Relaxed structures: K2Li2SnTe4

Films of K2Li2SnTe4 with (110) faces were cut to different thicknesses. Each has the bulk's composition, and bare surfaces. Indices refer to the conventional cell of the ordered crystal (Fmm2). The in-plane lattice was held at the bulk's, and all atoms relaxed.

The (110) surface of K2Li2SnTe4 (Fmm2), 4.3 Å film, relaxed in PBEsol (GPAW):
9
Lattice="7.3964 0 0 0 8.6378 0 0 0 16.0812" pbc="T T F"
Te 5.577 5.993 6.48
Te 1.636 2.666 6.856
Li 3.026 5.041 6.86
Sn 7.083 4.299 8.041
K 3.661 8.618 8.041
K 7.273 8.618 8.041
Li 3.026 3.556 9.221
Te 1.636 5.932 9.225
Te 5.577 2.605 9.601

The (110) surface of K2Li2SnTe4 (Fmm2), 8.6 Å film, relaxed in PBEsol (GPAW):
18
Lattice="7.3964 0 0 0 8.6378 0 0 0 20.4036" pbc="T T F"
Te 5.693 6.087 6.313
Te 1.569 2.636 6.584
Li 3.562 4.608 7.234
Sn 7.198 4.379 7.79
K 7.321 8.582 8.185
K 3.638 8.409 8.265
Li 2.498 3.036 9.16
Te 5.339 2.872 9.27
Te 1.68 5.707 9.376
Te 5.378 7.189 11.028
Te 1.64 1.386 11.133
Li 6.197 1.222 11.244
K 7.336 4.487 12.138
K 3.622 4.314 12.219
Sn 3.5 8.517 12.613
Li 7.261 8.288 13.17
Te 5.267 1.622 13.819
Te 1.995 6.809 14.091

The (110) surface of K2Li2SnTe4 (Fmm2), 13.0 Å film, relaxed in PBEsol (GPAW):
27
Lattice="7.3964 0 0 0 8.6378 0 0 0 24.7261" pbc="T T F"
Te 5.692 6.041 6.38
Te 1.581 2.704 6.559
Li 3.277 4.888 6.957
Sn 7.199 4.353 7.908
K 7.362 8.586 8.108
K 3.671 8.527 8.178
Li 2.781 3.192 9.048
Te 1.723 5.755 9.375
Te 5.498 2.789 9.481
Te 1.76 1.491 10.864
Te 5.301 7.089 10.891
Li 6.503 0.974 11.338
K 3.645 4.279 12.363
K 7.367 4.279 12.363
Sn 3.484 8.597 12.363
Li 6.503 7.583 13.388
Te 5.301 1.469 13.835
Te 1.76 7.066 13.862
Te 5.498 5.768 15.245
Te 1.723 2.802 15.351
Li 2.781 5.365 15.678
K 3.671 0.03 16.548
K 7.362 8.609 16.618
Sn 7.199 4.204 16.818
Li 3.277 3.669 17.769
Te 1.581 5.853 18.167
Te 5.692 2.516 18.346

The (110) surface of K2Li2SnTe4 (Fmm2), 17.3 Å film, relaxed in PBEsol (GPAW):
36
Lattice="7.3964 0 0 0 8.6378 0 0 0 29.0485" pbc="T T F"
Te 5.708 6.032 6.364
Te 1.586 2.668 6.563
Li 3.344 4.812 7.008
Sn 7.208 4.339 7.887
K 7.361 8.564 8.133
K 3.669 8.489 8.186
Li 2.73 3.13 9.071
Te 5.473 2.787 9.438
Te 1.731 5.722 9.374
Te 1.756 1.425 10.912
Te 5.323 7.117 10.907
Li 6.455 1.034 11.334
K 3.656 4.26 12.307
K 7.369 4.33 12.274
Sn 3.507 8.574 12.439
Li 6.662 7.682 13.344
Te 5.313 1.48 13.877
Te 1.842 7.001 13.962
Te 5.54 5.855 15.086
Te 1.615 2.738 15.172
Li 2.964 5.174 15.705
Sn 7.206 4.282 16.61
K 7.354 8.596 16.742
K 3.671 8.525 16.775
Li 2.757 3.184 17.715
Te 5.454 2.793 18.136
Te 1.624 5.738 18.141
Te 1.774 1.431 19.61
Te 5.429 7.133 19.674
Li 6.428 1.088 19.977
K 3.663 4.291 20.916
K 7.367 4.367 20.863
Sn 3.51 8.517 21.162
Li 7.042 8.044 22.04
Te 5.284 1.55 22.485
Te 2.01 6.824 22.685
